Relaxed structures: I4/mmm In(001) on Cmc21 Ag2GeS3(110)

4 cells of In(001) on 1 of Ag2GeS3(110), with [010] along [001]; the film is strained by +3.1% and −2.8% in the plane and +0.1% along its normal. The learned potential PET-MAD placed the film on the substrate, for up to three pairs of terminations. DFT then relaxed up to 6 Å on each side of the interface, with the rest of the substrate held and the rest of the film rigid, and the same atoms of each slab alone.

The interface (Ag16Ge8In20S24), relaxed in r2SCAN+rVV10:
68
Lattice="6.4303 0 0 0 6.8199 0 0 0 48" pbc="T T F"
S 1.047 5.343 6.933
S 3.907 2.997 7.053
Ge 2.972 4.814 7.661
Ag 6.252 3.343 7.864
S 3.999 6.16 8.999
Ag 3.219 1.787 9.184
Ag 0.101 5.963 9.242
S 0.703 1.652 9.482
Ag 3.211 4.986 11.088
Ge 0.177 2.712 11.308
S 4.262 2.639 11.41
S 0.716 4.818 11.402
S 1.06 1.642 13.127
Ge 3.397 1.574 13.241
S 3.93 6.287 13.167
Ag 6.422 6.16 13.467
S 3.93 2.637 15.06
Ag 3.207 5.096 15.247
Ag 6.422 2.433 15.315
S 0.715 4.892 15.502
Ag 3.207 1.369 17.096
Ge 0.181 5.955 17.322
S 0.715 1.242 17.395
S 4.275 5.887 17.436
S 1.06 4.874 19.132
S 3.93 2.7 19.172
Ge 3.397 4.806 19.246
Ag 6.422 2.572 19.472
S 3.93 5.869 21.066
Ag 3.207 1.508 21.253
Ag 6.422 5.666 21.32
S 0.715 1.305 21.507
Ag 3.207 4.602 23.101
Ge 0.181 2.368 23.327
S 4.275 2.3 23.441
S 0.715 4.475 23.4
S 1.058 1.26 25.123
Ge 3.395 1.214 25.245
S 3.949 5.934 25.159
Ag 6.428 5.779 25.529
S 3.908 2.284 27.08
Ag 6.411 2.087 27.314
Ag 3.236 4.851 27.281
S 0.768 4.485 27.498
Ag 3.279 0.903 29.068
S 0.708 0.73 29.316
Ge 0.208 5.324 29.464
S 4.333 5.302 29.509
In 3.695 3.069 30.875
In 1.168 4.253 31.745
In 3.868 0.122 31.771
In 0.623 1.265 31.843
In 5.282 3.137 33.518
In 6.024 6.041 33.794
In 2.776 5.194 34.08
In 2.527 1.812 34.178
In 1.07 0.11 36.355
In 4.285 0.11 36.355
In 1.07 3.52 36.355
In 4.285 3.52 36.355
In 2.679 1.81 38.714
In 5.894 1.81 38.714
In 2.679 5.219 38.714
In 5.894 5.219 38.714
In 1.071 0.109 41.074
In 4.286 0.109 41.074
In 1.071 3.518 41.074
In 4.286 3.518 41.074

The strained slab of I4/mmm In(001) alone (In20), relaxed in r2SCAN+rVV10:
20
Lattice="6.4303 0 0 0 6.8199 0 0 0 23.04" pbc="T T F"
In 0.932 0.423 6.749
In 4.148 0.423 6.749
In 0.932 3.833 6.749
In 4.148 3.833 6.749
In 2.54 2.128 9.116
In 5.755 2.128 9.116
In 2.54 5.538 9.116
In 5.755 5.538 9.116
In 0.933 0.425 11.508
In 4.149 0.425 11.508
In 0.933 3.835 11.508
In 4.149 3.835 11.508
In 2.542 2.125 13.867
In 5.757 2.125 13.867
In 2.542 5.535 13.867
In 5.757 5.535 13.867
In 0.935 0.424 16.227
In 4.15 0.424 16.227
In 0.935 3.834 16.227
In 4.15 3.834 16.227
